Relaxed structures: Ti8Ga4CN3

The amount of Al in Ti8Ga4CN3 was varied, by putting it in place of one Ga atom (site 1 of 2) in cells of 48 and 16 atoms. In each cell the atoms and the lattice relaxed.

Ti8Ga4CN3 (P-3m1), relaxed in PBEsol (VASP):
{"group": "P-3m1", "cell": {"a": 3.0, "c": 26.365}, "sites": [["C", "1a", 0, 0, 0], ["Ga", "2d", "1/3", "2/3", 0.3756], ["Ga", "2d", "1/3", "2/3", 0.8737], ["N", "1b", 0, 0, 0.5], ["N", "2c", 0, 0, 0.251], ["Ti", "2d", "1/3", "2/3", 0.0436], ["Ti", "2d", "1/3", "2/3", 0.2084], ["Ti", "2d", "1/3", "2/3", 0.543], ["Ti", "2d", "1/3", "2/3", 0.7058]]}

Al substituting for Ga (site 1 of 2) in Ti8Ga4CN3 (P-3m1), 8.33% Al, relaxed in r2SCAN (VASP):
{"group": "P31m", "cell": {"a": 5.231, "c": 26.574}, "sites": [["Al", "1a", 0, 0, 0.3756], ["C", "3c", 0, 0.6667, 0.9998], ["Ga", "1a", 0, 0, 0.8737], ["Ga", "2b", "1/3", "2/3", 0.3756], ["Ga", "2b", "1/3", "2/3", 0.8737], ["Ga", "3c", 0, 0.3334, 0.6249], ["Ga", "3c", 0, 0.3334, 0.1258], ["N", "3c", 0, "2/3", 0.7493], ["N", "3c", 0, 0.6669, 0.2502], ["N", "3c", 0, 0.667, 0.5008], ["Ti", "1a", 0, 0, 0.0434], ["Ti", "1a", 0, 0, 0.2072], ["Ti", "1a", 0, 0, 0.5441], ["Ti", "1a", 0, 0, 0.7058], ["Ti", "2b", "1/3", "2/3", 0.0434], ["Ti", "2b", "1/3", "2/3", 0.2073], ["Ti", "2b", "1/3", "2/3", 0.5441], ["Ti", "2b", "1/3", "2/3", 0.7057], ["Ti", "3c", 0, 0.3333, 0.9561], ["Ti", "3c", 0, 0.3334, 0.7922], ["Ti", "3c", 0, 0.3339, 0.4574], ["Ti", "3c", 0, 0.3339, 0.2938]]}

Al substituting for Ga (site 1 of 2) in Ti8Ga4CN3 (P-3m1), 8.33% Al, relaxed in PBEsol (VASP):
{"group": "P31m", "cell": {"a": 5.193, "c": 26.431}, "sites": [["Al", "1a", 0, 0, 0.3756], ["C", "3c", 0, 0.6667, 0.9997], ["Ga", "1a", 0, 0, 0.8737], ["Ga", "2b", "1/3", "2/3", 0.3756], ["Ga", "2b", "1/3", "2/3", 0.8737], ["Ga", "3c", 0, 0.3333, 0.1258], ["Ga", "3c", 0, 0.3334, 0.6249], ["N", "3c", 0, 0.6667, 0.7492], ["N", "3c", 0, 0.667, 0.5008], ["N", "3c", 0, 0.667, 0.2502], ["Ti", "1a", 0, 0, 0.0433], ["Ti", "1a", 0, 0, 0.2076], ["Ti", "1a", 0, 0, 0.5437], ["Ti", "1a", 0, 0, 0.7062], ["Ti", "2b", "1/3", "2/3", 0.0432], ["Ti", "2b", "1/3", "2/3", 0.2076], ["Ti", "2b", "1/3", "2/3", 0.5437], ["Ti", "2b", "1/3", "2/3", 0.7062], ["Ti", "3c", 0, 0.3333, 0.9562], ["Ti", "3c", 0, 0.3333, 0.7918], ["Ti", "3c", 0, 0.3341, 0.4578], ["Ti", "3c", 0, 0.3341, 0.2934]]}

Al substituting for Ga (site 1 of 2) in Ti8Ga4CN3 (P-3m1), 25% Al, relaxed in r2SCAN (VASP):
16
Lattice="3.016 0 0 -1.508 2.612 0 0 0 26.7104" pbc="T T T"
Ti 0 1.741 1.142
Ga 1.508 0.871 3.334
Ti 0 1.741 5.5
N 0 0 6.638
Ti 1.508 0.871 7.807
Al 0 1.741 10.03
Ti 1.508 0.871 12.255
N 0 0 13.416
Ti 0 1.741 14.563
Ga 1.508 0.871 16.716
Ti 0 1.741 18.872
N 0 0 20.029
Ti 1.508 0.871 21.171
Ga 0 1.741 23.341
Ti 1.508 0.871 25.531
C 0 0 26.693

Al substituting for Ga (site 1 of 2) in Ti8Ga4CN3 (P-3m1), 25% Al, relaxed in PBEsol (VASP):
16
Lattice="2.9957 0 0 -1.4978 2.5943 0 0 0 26.5474" pbc="T T T"
Ti 0 1.73 1.131
Ga 1.498 0.865 3.314
Ti 0 1.73 5.476
N 0 0 6.602
Ti 1.498 0.865 7.749
Al 0 1.73 9.97
Ti 1.498 0.865 12.193
N 0 0 13.335
Ti 0 1.73 14.468
Ga 1.498 0.865 16.615
Ti 0 1.73 18.765
N 0 0 19.903
Ti 1.498 0.865 21.03
Ga 0 1.73 23.196
Ti 1.498 0.865 25.377
C 0 0 26.529
